Relaxed surfaces of CaBiO3 (P21/c)

Miller indices refer to the conventional cell with roughly a = 5.8 Å, b = 6.0 Å, c = 10.1 Å, beta = 124.6°. A slab's termination, or an adsorbate's site, needn't be the most stable one. Unless it was free, the lattice is the bulk crystal's, which may come from another functional.

A (011) slab (24 Bi, 24 Ca and 72 O atoms), relaxed in r2SCAN with the first 48 atoms held:
120
Lattice="11.4876 0 0 5.6956 10.2641 0 0 0 29.6417" pbc="T T F"
O 3.994 0.888 11.799
O 9.738 0.888 11.799
Bi 2.824 4.977 12.384
Bi 8.567 4.977 12.384
Bi 5.671 10.109 12.384
Bi 11.415 10.109 12.384
O 7.397 9.065 12.969
O 13.141 9.065 12.969
O 6.466 1.673 13.192
O 12.21 1.673 13.192
Ca 5.778 6.822 13.299
Ca 11.522 6.822 13.299
O 3.836 3.419 13.419
O 9.579 3.419 13.419
O 6.842 4.748 13.558
O 12.585 4.748 13.558
Ca 2.93 1.292 13.85
Ca 8.674 1.292 13.85
O 3.57 6.316 13.867
O 9.314 6.316 13.867
O 10.403 9.613 14.188
O 16.147 9.613 14.188
Bi 5.696 3.214 14.821
Bi 11.439 3.214 14.821
Bi 8.543 8.346 14.821
Bi 14.287 8.346 14.821
O 6.683 7.08 15.454
O 12.427 7.08 15.454
O 2.077 0.112 15.775
O 7.821 0.112 15.775
Ca 8.461 5.137 15.792
Ca 14.205 5.137 15.792
O 4.55 1.681 16.083
O 10.293 1.681 16.083
O 1.812 3.009 16.222
O 7.555 3.009 16.222
Ca 5.565 9.87 16.343
Ca 11.309 9.87 16.343
O 4.925 4.756 16.45
O 10.668 4.756 16.45
O 9.689 7.627 16.672
O 15.433 7.627 16.672
Bi 2.824 1.452 17.258
Bi 8.567 1.452 17.258
Bi 5.671 6.584 17.258
Bi 11.415 6.584 17.258
O 7.397 5.54 17.843
O 13.141 5.54 17.843
Bi 14.727 8.581 7.485
Bi 11.697 3.4 7.643
O 15.91 10.22 7.898
O 1.715 2.105 8.253
O 7.415 2.311 8.278
Ca 6.628 10.169 8.356
O 12.602 5.035 8.468
Ca 5.716 0.747 8.684
O 13.262 9.371 8.655
Ca 8.046 4.549 8.842
O 5.845 5.245 8.789
Ca 3.428 4.72 9.113
O 9.366 6.435 9.096
O 15.212 7.254 9.082
O 6.78 8.173 9.102
O 9.064 10.179 9.071
O 10.332 3.086 9.176
Bi 8.811 1.328 9.434
O 4.463 2.637 9.446
Bi 11.303 6.482 9.818
Bi 5.643 6.824 10.031
Bi 2.835 1.603 10.13
Ca 8.641 8.288 10.479
O 0.945 0.687 10.577
O 6.653 0.641 10.69
O 2.113 3.481 10.894
O 7.972 3.657 10.917
Ca 14.046 8.537 10.896
O 4.577 5.25 11.197
Ca 5.815 3.021 11.355
Ca 11.213 3.025 11.448
O 13.285 6.445 11.391
O 7.309 6.532 11.434
O 10.547 5.304 11.48
O 4.88 8.22 11.518
O 10.774 8.305 11.487
O 12.207 8.473 18.124
O 0.844 1.125 18.161
Ca 11.666 3.404 18.193
O 6.313 8.388 18.155
O 9.778 10.161 18.208
Ca 5.576 3.407 18.287
O 15.29 10.247 18.251
O 6.814 1.179 18.445
O 3.419 2.771 18.725
O 9.278 2.948 18.748
Ca 14.528 8.155 18.746
O 4.738 5.787 18.952
O 10.446 5.741 19.065
Ca 8.446 8.405 19.162
Bi 8.556 4.825 19.512
Bi 11.444 9.869 19.611
Bi 5.784 10.211 19.824
O 6.928 3.791 20.196
Bi 14.068 5.101 20.207
Ca 7.963 1.708 20.529
O 12.547 3.343 20.466
O 10.307 8.52 20.54
O 7.72 10.257 20.546
O 8.023 6.513 20.57
O 13.362 9.439 20.559
Ca 3.346 1.879 20.799
O 5.546 1.184 20.852
Ca 5.676 5.681 20.958
O 15.312 7.322 20.987
O 10.277 1.393 21.174
Ca 10.459 6.524 21.285
O 3.976 4.118 21.363
O 9.676 4.323 21.389
O 12.664 6.473 21.744
Bi 11.182 3.028 21.999
Bi 13.847 8.111 22.157
